Relaxed crystal structures

Zr5Ge4 (P41212), relaxed in r2SCAN:
{"group": "P4_12_12", "cell": {"a": 7.259, "c": 13.199}, "sites": [["Zr", "4a", 0.1714, 0.1714, 0], ["Zr", "8b", 0.0009, 0.3448, 0.2191], ["Zr", "8b", 0.0017, 0.8462, 0.1231], ["Ge", "8b", 0.0394, 0.3022, 0.8162], ["Ge", "8b", 0.1408, 0.799, 0.9218]]}

Pr5Si4 (P41212), relaxed in r2SCAN:
{"group": "P4_12_12", "cell": {"a": 7.959, "c": 15.393}, "sites": [["Pr", "4a", 0.191, 0.191, 0], ["Pr", "8b", 0.0103, 0.6215, 0.6977], ["Pr", "8b", 0.0204, 0.1272, 0.6249], ["Si", "8b", 0.0781, 0.2887, 0.809], ["Si", "8b", 0.169, 0.803, 0.9532]]}

Pr5Si4 (P41212), relaxed in PBEsol:
{"group": "P4_12_12", "cell": {"a": 7.863, "c": 15.084}, "sites": [["Pr", "4a", 0.1914, 0.1914, 0], ["Pr", "8b", 0.0116, 0.6235, 0.6988], ["Pr", "8b", 0.0183, 0.1266, 0.6261], ["Si", "8b", 0.0778, 0.2889, 0.8096], ["Si", "8b", 0.1687, 0.8041, 0.9513]]}

PrSi (Pnma), relaxed in r2SCAN:
{"group": "Pnma", "cell": {"a": 8.358, "b": 3.967, "c": 5.985}, "sites": [["Pr", "4c", 0.1794, 0.25, 0.1133], ["Si", "4c", 0.0345, 0.25, 0.6192]]}
